Relaxed crystal structures

TlSr4O5 (I4/m), relaxed in r2SCAN:
{"group": "I4/m", "cell": {"a": 8.181, "c": 5.092}, "sites": [["Tl", "2a", 0, 0, 0], ["Sr", "8h", 0.2, 0.3961, 0], ["O", "2b", 0, 0, 0.5], ["O", "8h", 0.104, 0.6906, 0]]}

NaCu4O5 (P-1), relaxed in r2SCAN:
{"group": "P-1", "cell": {"a": 4.722, "b": 5.726, "c": 8.77, "alpha": 105.4, "beta": 93.47, "gamma": 108.32}, "sites": [["Na", "1a", 0, 0, 0], ["Na", "1f", 0.5, 0, 0.5], ["Cu", "2i", 0.0789, 0.2097, 0.7004], ["Cu", "2i", 0.22, 0.3943, 0.3933], ["Cu", "2i", 0.3229, 0.6003, 0.1073], ["Cu", "2i", 0.377, 0.801, 0.7951], ["O", "2i", 0.025, 0.4748, 0.2295], ["O", "2i", 0.1393, 0.8858, 0.6458], ["O", "2i", 0.264, 0.9137, 0.1944], ["O", "2i", 0.3854, 0.3602, 0.5825], ["O", "2i", 0.4441, 0.3066, 0.0469]]}

LiCu4O5 (I4/m), no spin, relaxed in r2SCAN:
{"group": "I4/m", "cell": {"a": 6.104, "c": 5.359}, "sites": [["Li", "2a", 0, 0, 0], ["Cu", "8h", 0.197, 0.3908, 0], ["O", "2b", 0, 0, 0.5], ["O", "8h", 0.1067, 0.688, 0]]}

NaCu4O5 (I4/m), relaxed in PBEsol:
{"group": "I4/m", "cell": {"a": 6.501, "c": 4.5}, "sites": [["Na", "2a", 0, 0, 0], ["Cu", "8h", 0.2036, 0.3934, 0], ["O", "2b", 0, 0, 0.5], ["O", "8h", 0.1226, 0.6748, 0]]}

NaCu4O5 (I4/m), no spin, relaxed in r2SCAN:
{"group": "I4/m", "cell": {"a": 6.276, "c": 5.164}, "sites": [["Na", "2a", 0, 0, 0], ["Cu", "8h", 0.199, 0.3872, 0], ["O", "2b", 0, 0, 0.5], ["O", "8h", 0.1146, 0.6726, 0]]}

Li4RhH4F (I4/m), relaxed in r2SCAN:
{"group": "I4/m", "cell": {"a": 5.89, "c": 5.905}, "sites": [["Rh", "2a", 0, 0, 0], ["Li", "8h", 0.2117, 0.3991, 0], ["F", "2b", 0, 0, 0.5], ["H", "8h", 0.081, 0.7248, 0]]}

Na4RhH4F (I4/m), relaxed in r2SCAN:
{"group": "I4/m", "cell": {"a": 6.872, "c": 5.979}, "sites": [["Rh", "2a", 0, 0, 0], ["Na", "8h", 0.2138, 0.3877, 0], ["F", "2b", 0, 0, 0.5], ["H", "8h", 0.067, 0.7608, 0]]}

Sr4UON4 (I4/m), relaxed in r2SCAN:
{"group": "I4/m", "cell": {"a": 8.152, "c": 5.232}, "sites": [["U", "2a", 0, 0, 0], ["Sr", "8h", 0.2038, 0.3968, 0], ["O", "2b", 0, 0, 0.5], ["N", "8h", 0.0784, 0.7528, 0]]}

SrPd4O5 (I4/m), relaxed in PBEsol:
{"group": "I4/m", "cell": {"a": 7.126, "c": 4.769}, "sites": [["Sr", "2a", 0, 0, 0], ["Pd", "8h", 0.2027, 0.3987, 0], ["O", "2b", 0, 0, 0.5], ["O", "8h", 0.1311, 0.6781, 0]]}

LiCu4O5 (I4/m), relaxed in PBEsol:
{"group": "I4/m", "cell": {"a": 6.498, "c": 4.174}, "sites": [["Li", "2a", 0, 0, 0], ["Cu", "8h", 0.2035, 0.3978, 0], ["O", "2b", 0, 0, 0.5], ["O", "8h", 0.1097, 0.6914, 0]]}

Ca4UON4 (I4/m), relaxed in r2SCAN:
{"group": "I4/m", "cell": {"a": 7.67, "c": 4.982}, "sites": [["U", "2a", 0, 0, 0], ["Ca", "8h", 0.2001, 0.4006, 0], ["O", "2b", 0, 0, 0.5], ["N", "8h", 0.0836, 0.7376, 0]]}

Mg4UON4 (I4/m), relaxed in r2SCAN:
{"group": "I4/m", "cell": {"a": 6.925, "c": 4.647}, "sites": [["U", "2a", 0, 0, 0], ["Mg", "8h", 0.1916, 0.4038, 0], ["O", "2b", 0, 0, 0.5], ["N", "8h", 0.0965, 0.7124, 0]]}
